Relaxed crystal structures

Ni3Ga2Sb4 (P4/mmm), relaxed in r2SCAN+rVV10:
{"group": "P4/mmm", "cell": {"a": 4.368, "c": 9.015}, "sites": [["Ni", "1a", 0, 0, 0], ["Ni", "2h", 0.5, 0.5, 0.3591], ["Ga", "2e", 0, 0.5, 0.5], ["Sb", "4i", 0, 0.5, 0.1824]]}

Ni3Ga2Sb4 (P-3m1), relaxed in r2SCAN+rVV10:
{"group": "P-3m1", "cell": {"a": 4.062, "c": 12.394}, "sites": [["Ni", "1a", 0, 0, 0], ["Ni", "2c", 0, 0, 0.2028], ["Sb", "2d", "1/3", "2/3", 0.0982], ["Sb", "2d", "2/3", "1/3", 0.299], ["Ga", "2c", 0, 0, 0.4035]]}

Ni3Ga2Sb4 (P21/c), relaxed in r2SCAN+rVV10:
{"group": "P2_1/n", "cell": {"a": 5.747, "b": 6.21, "c": 9.418, "beta": 89.55}, "sites": [["Ni", "2a", 0, 0, 0], ["Ni", "4e", -0.0029, -0.0076, 0.3194], ["Sb", "4e", 0.2038, 0.3664, 0.0067], ["Ga", "4e", 0.2041, 0.3387, 0.3355], ["Sb", "4e", 0.1753, 0.3867, 0.6614]]}

Ni3Ga2Sb4 (P-3m1), relaxed in r2SCAN+rVV10:
{"group": "P-3m1", "cell": {"a": 4.016, "c": 99.607}, "sites": [["Ga", "2d", "1/3", "2/3", 0.0068], ["Ni", "2d", "2/3", "1/3", 0.0174], ["Ga", "2c", 0, 0, 0.0242], ["Ni", "2d", "1/3", "2/3", 0.0312], ["Ga", "2d", "2/3", "1/3", 0.0417], ["Ga", "2d", "1/3", "2/3", 0.0553], ["Ni", "2d", "2/3", "1/3", 0.0659], ["Ga", "2c", 0, 0, 0.0726], ["Ni", "2d", "1/3", "2/3", 0.0796], ["Ga", "2d", "2/3", "1/3", 0.0901], ["Ga", "2d", "1/3", "2/3", 0.1037], ["Ni", "2d", "2/3", "1/3", 0.1145], ["Ga", "2c", 0, 0, 0.1196], ["Ni", "2d", "1/3", "2/3", 0.1281], ["Sb", "2d", "2/3", "1/3", 0.1412], ["Ni", "2d", "1/3", "2/3", 0.1536], ["Sb", "2c", 0, 0, 0.1666], ["Ni", "2d", "1/3", "2/3", 0.1787], ["Sb", "2d", "2/3", "1/3", 0.1914], ["Ni", "2d", "1/3", "2/3", 0.2039], ["Sb", "2c", 0, 0, 0.2165], ["Ni", "2d", "1/3", "2/3", 0.2289], ["Sb", "2d", "2/3", "1/3", 0.2415], ["Ni", "2d", "1/3", "2/3", 0.2538], ["Sb", "2c", 0, 0, 0.2673], ["Ni", "2d", "1/3", "2/3", 0.279], ["Sb", "2d", "2/3", "1/3", 0.2912], ["Sb", "2d", "1/3", "2/3", 0.3179], ["Sb", "2c", 0, 0, 0.3347], ["Sb", "2d", "2/3", "1/3", 0.3609], ["Sb", "2d", "1/3", "2/3", 0.3775], ["Sb", "2c", 0, 0, 0.405], ["Sb", "2d", "2/3", "1/3", 0.4215], ["Sb", "2d", "1/3", "2/3", 0.4486], ["Sb", "2c", 0, 0, 0.4652], ["Sb", "2d", "2/3", "1/3", 0.4917]]}

Ni3Ga2Sb4 (P21/m), relaxed in r2SCAN+rVV10:
{"group": "P2_1/m", "cell": {"a": 4.98, "b": 3.949, "c": 69.01, "beta": 89.84}, "sites": [["Ni", "2e", 0.8548, 0.25, 0.0083], ["Ga", "2e", 0.3584, 0.25, 0.0084], ["Ga", "2e", 1.0017, 0.75, 0.025], ["Ni", "2e", 0.1434, 0.25, 0.0418], ["Ga", "2e", 0.64, 0.25, 0.0416], ["Ni", "2e", 0.8563, 0.75, 0.0583], ["Ga", "2e", 0.3586, 0.75, 0.0586], ["Ga", "2e", 0.9903, 0.25, 0.0753], ["Ni", "2e", 0.147, 0.75, 0.0922], ["Ga", "2e", 0.6534, 0.75, 0.0915], ["Ni", "2e", 0.8643, 0.25, 0.1099], ["Ga", "2e", 0.3646, 0.25, 0.1052], ["Ga", "2e", 0.0785, 0.75, 0.1274], ["Sb", "2e", 0.617, 0.25, 0.1423], ["Ni", "2e", 0.3463, 0.75, 0.1561], ["Sb", "2e", 0.0729, 0.25, 0.1688], ["Sb", "2e", 0.5692, 0.75, 0.1889], ["Ni", "2e", 0.846, 0.25, 0.2019], ["Sb", "2e", 0.1214, 0.75, 0.2149], ["Sb", "2e", 0.6197, 0.25, 0.2348], ["Ni", "2e", 0.3425, 0.75, 0.2479], ["Sb", "2e", 1.0667, 0.25, 0.2609], ["Sb", "2e", 0.5653, 0.75, 0.2807], ["Ni", "2e", 0.8409, 0.25, 0.2937], ["Sb", "2e", 0.1158, 0.75, 0.3068], ["Sb", "2e", 0.615, 0.25, 0.3265], ["Ni", "2e", 0.3391, 0.75, 0.3396], ["Sb", "2e", 1.0619, 0.25, 0.3526], ["Sb", "2e", 0.5627, 0.75, 0.3723], ["Ni", "2e", 0.8359, 0.25, 0.3856], ["Sb", "2e", 0.1128, 0.75, 0.3983], ["Sb", "2e", 0.6002, 0.25, 0.4182], ["Ni", "2e", 0.3318, 0.75, 0.4317], ["Sb", "2e", 1.0542, 0.25, 0.4423], ["Sb", "2e", 0.4592, 0.75, 0.4688], ["Sb", "2e", 0.839, 0.25, 0.4804]]}

Ni3Ga2Sb4 (P21/c), relaxed in r2SCAN+rVV10:
{"group": "P2_1/c", "cell": {"a": 8.711, "b": 6.153, "c": 6.231, "beta": 95}, "sites": [["Ni", "2a", 0, 0, 0], ["Sb", "4e", 0.0978, 0.6214, 0.8769], ["Sb", "4e", 0.2709, 0.3944, 0.4213], ["Ni", "4e", 0.3609, 0.4822, 0.048], ["Ga", "4e", 0.4252, 0.6807, 0.7274]]}

Ni3Ga2Sb4 (I4/mmm), relaxed in r2SCAN+rVV10:
{"group": "I4/mmm", "cell": {"a": 8.532, "c": 10.274}, "sites": [["Ni", "4e", 0, 0, 0.3759], ["Ni", "8i", 0.3408, 0, 0], ["Ga", "8j", 0.2418, 0.5, 0], ["Sb", "16m", 0.1724, 0.1724, 0.1513]]}

Ni3Ga2Sb4 (I-42m), relaxed in r2SCAN+rVV10:
{"group": "I-42m", "cell": {"a": 8.485, "c": 9.916}, "sites": [["Ni", "4e", 0, 0, 0.3718], ["Ni", "8f", 0.3051, 0, 0], ["Sb", "8g", 0.2752, 0, 0.5], ["Sb", "8i", 0.1536, 0.1536, 0.1798], ["Ga", "8i", 0.1774, 0.1774, 0.8487]]}

Ni3Ga2Sb4 (P21/m), relaxed in r2SCAN+rVV10:
{"group": "P2_1/m", "cell": {"a": 5.026, "b": 3.969, "c": 67.934, "beta": 87.62}, "sites": [["Ni", "2e", 0.8503, 0.25, 0.0084], ["Ga", "2e", 0.3539, 0.25, 0.0084], ["Ga", "2e", 0.9861, 0.75, 0.0253], ["Ni", "2e", 0.121, 0.25, 0.0422], ["Ga", "2e", 0.6177, 0.25, 0.0421], ["Ni", "2e", 0.8225, 0.75, 0.0591], ["Ga", "2e", 0.3244, 0.75, 0.059], ["Ga", "2e", 0.9568, 0.25, 0.0759], ["Ni", "2e", 0.0944, 0.75, 0.0935], ["Ga", "2e", 0.5958, 0.75, 0.0923], ["Ni", "2e", 0.7975, 0.25, 0.1103], ["Ga", "2e", 0.3022, 0.25, 0.1077], ["Ga", "2e", -0.0403, 0.75, 0.1275], ["Sb", "2e", 0.5956, 0.25, 0.1452], ["Sb", "2e", 0.2274, 0.75, 0.1607], ["Sb", "2e", 0.8313, 0.25, 0.1851], ["Ni", "2e", 0.0913, 0.75, 0.1975], ["Sb", "2e", 0.3555, 0.25, 0.2103], ["Sb", "2e", 0.8488, 0.75, 0.2308], ["Ni", "2e", 0.5665, 0.25, 0.2435], ["Sb", "2e", 0.2857, 0.75, 0.2567], ["Sb", "2e", 0.7705, 0.25, 0.2769], ["Ni", "2e", 0.0397, 0.75, 0.2899], ["Sb", "2e", 0.3068, 0.25, 0.3032], ["Sb", "2e", 0.7982, 0.75, 0.3232], ["Ni", "2e", 0.5154, 0.25, 0.3364], ["Sb", "2e", 0.2329, 0.75, 0.3496], ["Sb", "2e", 0.7227, 0.25, 0.3696], ["Ni", "2e", -0.01, 0.75, 0.3829], ["Sb", "2e", 0.2599, 0.25, 0.3959], ["Sb", "2e", 0.7444, 0.75, 0.4161], ["Ni", "2e", 0.4644, 0.25, 0.4294], ["Sb", "2e", 0.1812, 0.75, 0.4419], ["Sb", "2e", 0.6786, 0.25, 0.4628], ["Ni", "2e", 0.941, 0.75, 0.4749], ["Sb", "2e", 0.2017, 0.25, 0.4886]]}

Ni3Ga2Sb4 (C2/m), relaxed in r2SCAN+rVV10:
{"group": "C2/m", "cell": {"a": 119.475, "b": 3.935, "c": 4.987, "beta": 91.49}, "sites": [["Ni", "2a", 0, 0, 0], ["Sb", "4i", 0.0075, 0.5, 0.7285], ["Sb", "4i", 0.019, 0, 0.2358], ["Ni", "4i", 0.0265, 0.5, 0.5166], ["Sb", "4i", 0.034, 0, 0.7977], ["Sb", "4i", 0.0455, 0.5, 0.3048], ["Ni", "4i", 0.053, 0, 0.0332], ["Sb", "4i", 0.0605, 0.5, 0.7618], ["Sb", "4i", 0.072, 0, 0.2686], ["Ni", "4i", 0.0795, 0.5, 0.5498], ["Sb", "4i", 0.0871, 0, 0.8305], ["Sb", "4i", 0.0985, 0.5, 0.3385], ["Ni", "4i", 0.106, 0, 0.0669], ["Sb", "4i", 0.1136, 0.5, 0.7959], ["Sb", "4i", 0.125, 0, 0.3024], ["Ni", "4i", 0.1325, 0.5, 0.5832], ["Sb", "4i", 0.1401, 0, 0.8639], ["Sb", "4i", 0.1514, 0.5, 0.3673], ["Ni", "4i", 0.1591, 0, 0.0986], ["Sb", "4i", 0.1668, 0.5, 0.8242], ["Sb", "4i", 0.1775, 0, 0.3557], ["Ni", "4i", 0.1863, 0.5, 0.6146], ["Ga", "4i", 0.191, 0.5, 0.0986], ["Ga", "4i", 0.1974, 0, 0.7807], ["Ga", "4i", 0.2061, 0.5, 0.4611], ["Ni", "4i", 0.2164, 0, 0.6255], ["Ga", "4i", 0.216, 0, 0.1221], ["Ni", "4i", 0.2257, 0.5, 0.3418], ["Ga", "4i", 0.226, 0.5, 0.8434], ["Ga", "4i", 0.2356, 0, 0.4925], ["Ni", "4i", 0.2453, 0.5, 0.6414], ["Ga", "4i", 0.245, 0.5, 0.1383]]}

Ni3Ga2Sb4 (P-3m1), relaxed in r2SCAN+rVV10:
{"group": "P-3m1", "cell": {"a": 4, "c": 102.519}, "sites": [["Ga", "2d", "1/3", "2/3", 0.0066], ["Ni", "2d", "2/3", "1/3", 0.0169], ["Ga", "2c", 0, 0, 0.0236], ["Ni", "2d", "1/3", "2/3", 0.0303], ["Ga", "2d", "2/3", "1/3", 0.0406], ["Ga", "2d", "1/3", "2/3", 0.0538], ["Ni", "2d", "2/3", "1/3", 0.0641], ["Ga", "2c", 0, 0, 0.0707], ["Ni", "2d", "1/3", "2/3", 0.0776], ["Ga", "2d", "2/3", "1/3", 0.0877], ["Ga", "2d", "1/3", "2/3", 0.1009], ["Ni", "2d", "2/3", "1/3", 0.1114], ["Ga", "2c", 0, 0, 0.1164], ["Ni", "2d", "1/3", "2/3", 0.1248], ["Sb", "2d", "2/3", "1/3", 0.1375], ["Ni", "2d", "1/3", "2/3", 0.1496], ["Sb", "2c", 0, 0, 0.1622], ["Ni", "2d", "1/3", "2/3", 0.1741], ["Sb", "2d", "2/3", "1/3", 0.1864], ["Ni", "2d", "1/3", "2/3", 0.1986], ["Sb", "2c", 0, 0, 0.2109], ["Ni", "2d", "1/3", "2/3", 0.223], ["Sb", "2d", "2/3", "1/3", 0.2353], ["Ni", "2d", "1/3", "2/3", 0.2473], ["Sb", "2c", 0, 0, 0.2603], ["Ni", "2d", "1/3", "2/3", 0.2718], ["Sb", "2d", "2/3", "1/3", 0.2835], ["Sb", "2c", 0, 0, 0.3077], ["Sb", "2d", "1/3", "2/3", 0.3239], ["Sb", "2d", "2/3", "1/3", 0.3528], ["Sb", "2d", "1/3", "2/3", 0.369], ["Sb", "2d", "2/3", "1/3", 0.3994], ["Sb", "2d", "1/3", "2/3", 0.4156], ["Sb", "2d", "2/3", "1/3", 0.4456], ["Sb", "2d", "1/3", "2/3", 0.4618], ["Sb", "2d", "2/3", "1/3", 0.4919]]}

Ni3Ga2Sb4 (P21/m), relaxed in r2SCAN+rVV10:
{"group": "P2_1/m", "cell": {"a": 4.962, "b": 3.986, "c": 33.734, "beta": 90.68}, "sites": [["Ni", "2e", 0.138, 0.25, 0.3773], ["Ni", "2e", 0.1555, 0.25, 0.1836], ["Ni", "2e", 0.1531, 0.25, 0.5871], ["Ni", "2e", 0.3404, 0.25, 0.723], ["Ni", "2e", 0.3544, 0.25, 0.9101], ["Ni", "2e", 0.8586, 0.25, 0.517], ["Ga", "2e", 0.3588, 0.25, 0.5169], ["Ga", "2e", 0.625, 0.25, 0.3867], ["Ga", "2e", 0.6553, 0.25, 0.5835], ["Ga", "2e", 1.0006, 0.25, 0.4483], ["Sb", "2e", 0.0528, 0.25, 0.6616], ["Sb", "2e", 0.1199, 0.25, 0.8433], ["Sb", "2e", 0.3739, 0.25, 0.1161], ["Sb", "2e", 0.3932, 0.25, 0.3069], ["Sb", "2e", 0.5689, 0.25, 0.7898], ["Sb", "2e", 0.6308, 0.25, 0.975], ["Sb", "2e", 0.9143, 0.25, 0.0614], ["Sb", "2e", 0.9302, 0.25, 0.2496]]}
